Relaxed structures: I4/mmm TiH2(101) on Pnma TiSi(001)

8 cells of TiH2(101) on 3 of TiSi(001), with [010] along [100]; the film is strained by +3.6% and +1.8% in the plane and −3.1% along its normal. The learned potential PET-MAD placed the film on the substrate, for up to three pairs of terminations. DFT then relaxed up to 6 Å on each side of the interface, with the rest of the substrate held and the rest of the film rigid, and the same atoms of each slab alone.

The interface (64 H, 30 Si and 62 Ti atoms), relaxed in r2SCAN+rVV10:
156
Lattice="0 6.4998 0 -10.8808 0 0 0 0 34.56" pbc="T T F"
Si -8.162 0.216 6.662
Si -4.535 0.216 6.662
Si -0.908 0.216 6.662
Ti -9.977 1.908 6.76
Ti -6.35 1.908 6.76
Ti -2.723 1.908 6.76
Si -8.163 3.554 7.586
Si -4.536 3.554 7.586
Si -0.909 3.554 7.586
Ti -9.976 5.382 7.821
Ti -6.349 5.382 7.821
Ti -2.722 5.382 7.821
Ti -8.162 1.163 9.109
Ti -4.535 1.163 9.109
Ti -0.908 1.163 9.109
Si -9.975 2.981 9.144
Si -6.348 2.981 9.144
Si -2.721 2.981 9.144
Si -9.975 6.213 10.22
Si -6.348 6.213 10.22
Si -2.721 6.213 10.22
Ti -8.161 4.403 10.269
Ti -4.534 4.403 10.269
Ti -0.907 4.403 10.269
Si -8.161 0.286 11.639
Si -4.534 0.286 11.639
Si -0.907 0.286 11.639
Ti -9.974 2.107 11.557
Ti -6.347 2.107 11.557
Ti -2.72 2.107 11.557
Si -8.161 3.536 12.69
Si -4.534 3.536 12.69
Si -0.907 3.536 12.69
Ti -9.972 5.354 12.773
Ti -6.348 5.351 12.758
Ti -2.718 5.352 12.752
Ti -4.522 1.157 14.026
Ti -8.172 1.148 14.075
Ti -0.882 1.147 14.063
Si -6.348 2.959 14.137
Si -2.708 2.971 14.116
Si -9.967 2.963 14.177
Ti -4.535 4.491 15.119
Si -9.961 6.219 15.212
Si -2.693 6.248 15.156
Si -6.354 6.257 15.17
Ti -8.139 4.38 15.303
Ti -0.897 4.396 15.289
Ti -2.702 2.07 16.48
Ti -6.323 2.091 16.572
Si -8.136 0.268 16.718
Si -4.521 0.308 16.668
Si -0.889 0.298 16.719
Ti -9.943 2.096 16.662
Si -4.452 3.511 17.347
Ti -6.242 5.215 17.579
Ti -2.745 5.3 17.566
Ti -9.992 5.144 17.651
Si -1.011 3.446 17.767
Si -8.087 3.46 17.823
H -10.707 1.553 19.146
H -5.486 1.579 19.114
H -2.659 6.28 19.182
H -8.25 6.352 19.246
H -5.597 4.846 19.311
H -10.744 4.962 19.378
Ti -1.685 1.533 19.53
Ti -7.323 1.467 19.628
H -2.664 3.131 19.587
H -8.155 3.152 19.642
Ti -4.573 6.462 19.684
Ti -9.981 3.193 19.772
Ti -4.519 3.155 19.771
Ti -9.93 0.051 20.03
Ti -1.709 4.699 19.988
Ti -7.391 4.832 20
H -3.617 1.513 20.294
H -9.057 1.627 20.438
H -6.381 3.154 20.421
H -3.652 4.801 20.426
H -6.405 6.453 20.432
H -0.931 6.462 20.449
H -0.867 3.085 20.475
H -9.171 4.838 20.546
H -1.883 1.55 21.624
H -4.605 6.423 21.643
H -7.308 1.565 21.652
H -10.034 3.18 21.735
H -4.596 3.16 21.712
H -1.911 4.793 21.837
H -7.323 4.794 21.854
H -10.062 6.426 21.861
Ti -3.693 1.528 22.302
Ti -3.749 4.791 22.336
Ti -6.424 6.452 22.34
Ti -9.123 1.568 22.365
Ti -0.982 3.149 22.361
Ti -6.41 3.154 22.354
Ti -9.168 4.799 22.402
Ti -1.025 6.445 22.371
H -5.547 1.545 22.886
H -0.118 1.548 22.901
H -8.271 3.18 22.902
H -2.862 3.162 22.887
H -5.583 4.808 22.903
H -0.155 4.8 22.919
H -8.283 6.432 22.916
H -2.879 6.415 22.892
H -9.335 1.545 24.228
H -3.895 1.545 24.228
H -6.615 3.17 24.228
H -1.175 3.17 24.228
H -9.335 4.795 24.228
H -3.895 4.795 24.228
H -6.615 6.42 24.228
H -1.175 6.42 24.228
Ti -5.738 1.547 24.782
Ti -0.297 1.547 24.782
Ti -8.458 3.172 24.782
Ti -3.017 3.172 24.782
Ti -5.738 4.797 24.782
Ti -0.297 4.797 24.782
Ti -8.458 6.422 24.782
Ti -3.017 6.422 24.782
H -7.586 1.546 25.374
H -2.145 1.546 25.374
H -10.306 3.171 25.374
H -4.865 3.171 25.374
H -7.586 4.796 25.374
H -2.145 4.796 25.374
H -10.306 6.421 25.374
H -4.865 6.421 25.374
H -5.854 1.547 26.679
H -0.414 1.547 26.679
H -8.574 3.172 26.679
H -3.134 3.172 26.679
H -5.854 4.797 26.679
H -0.414 4.797 26.679
H -8.574 6.422 26.679
H -3.134 6.422 26.679
Ti -7.703 1.546 27.204
Ti -2.262 1.546 27.204
Ti -10.423 3.171 27.204
Ti -4.983 3.171 27.204
Ti -7.703 4.796 27.204
Ti -2.262 4.796 27.204
Ti -10.423 6.421 27.204
Ti -4.983 6.421 27.204
H -9.519 1.551 27.964
H -4.079 1.551 27.964
H -6.799 3.176 27.964
H -1.359 3.176 27.964
H -9.519 4.801 27.964
H -4.079 4.801 27.964
H -6.799 6.426 27.964
H -1.359 6.426 27.964

The strained slab of I4/mmm TiH2(101) alone (64 H and 32 Ti atoms), relaxed in r2SCAN+rVV10:
96
Lattice="0 6.4998 0 -10.8808 0 0 0 0 22.4" pbc="T T F"
H -10.642 1.602 6.738
H -5.202 1.602 6.738
H -7.922 3.227 6.738
H -2.482 3.227 6.738
H -10.643 4.852 6.738
H -5.202 4.853 6.738
H -7.922 6.477 6.738
H -2.482 6.477 6.738
Ti -7.014 1.603 7.547
Ti -1.574 1.603 7.547
Ti -9.734 3.227 7.547
Ti -4.294 3.228 7.547
Ti -7.014 4.853 7.546
Ti -1.574 4.852 7.547
Ti -9.734 6.477 7.547
Ti -4.294 6.478 7.547
H -8.87 1.6 8.058
H -3.43 1.6 8.058
H -6.15 3.225 8.058
H -0.709 3.225 8.058
H -8.87 4.85 8.058
H -3.43 4.85 8.058
H -6.15 6.475 8.058
H -0.709 6.475 8.058
H -7.162 1.575 9.387
H -1.721 1.575 9.387
H -9.882 3.2 9.387
H -4.441 3.2 9.387
H -7.162 4.825 9.387
H -1.721 4.825 9.387
H -9.882 6.45 9.387
H -4.441 6.45 9.387
Ti -9.015 1.569 9.999
Ti -3.574 1.569 9.999
Ti -6.295 3.195 9.999
Ti -0.854 3.194 9.999
Ti -9.015 4.819 10
Ti -3.574 4.819 9.999
Ti -6.295 6.444 9.999
Ti -0.854 6.444 10
H -10.866 1.568 10.547
H -5.425 1.568 10.547
H -8.145 3.193 10.547
H -2.705 3.193 10.547
H -10.866 4.817 10.547
H -5.425 4.818 10.547
H -8.146 6.443 10.547
H -2.705 6.443 10.547
H -9.193 1.541 11.858
H -3.753 1.541 11.858
H -6.473 3.166 11.858
H -1.033 3.166 11.858
H -9.193 4.791 11.858
H -3.753 4.791 11.858
H -6.473 6.416 11.858
H -1.033 6.416 11.858
Ti -5.595 1.543 12.412
Ti -0.155 1.543 12.412
Ti -8.316 3.168 12.412
Ti -2.875 3.168 12.412
Ti -5.595 4.793 12.412
Ti -0.155 4.793 12.412
Ti -8.316 6.418 12.412
Ti -2.875 6.418 12.412
H -7.443 1.542 13.004
H -2.003 1.542 13.004
H -10.164 3.167 13.004
H -4.723 3.167 13.004
H -7.443 4.792 13.004
H -2.003 4.792 13.004
H -10.164 6.417 13.004
H -4.723 6.417 13.004
H -5.712 1.543 14.308
H -0.271 1.543 14.308
H -8.432 3.168 14.308
H -2.992 3.168 14.308
H -5.712 4.793 14.308
H -0.271 4.793 14.308
H -8.432 6.418 14.308
H -2.992 6.418 14.308
Ti -7.561 1.542 14.834
Ti -2.12 1.542 14.834
Ti -10.281 3.167 14.834
Ti -4.84 3.167 14.834
Ti -7.561 4.792 14.834
Ti -2.12 4.792 14.834
Ti -10.281 6.417 14.834
Ti -4.84 6.417 14.834
H -9.377 1.547 15.593
H -3.937 1.547 15.593
H -6.657 3.172 15.593
H -1.217 3.172 15.593
H -9.377 4.797 15.593
H -3.937 4.797 15.593
H -6.657 6.422 15.593
H -1.217 6.422 15.593
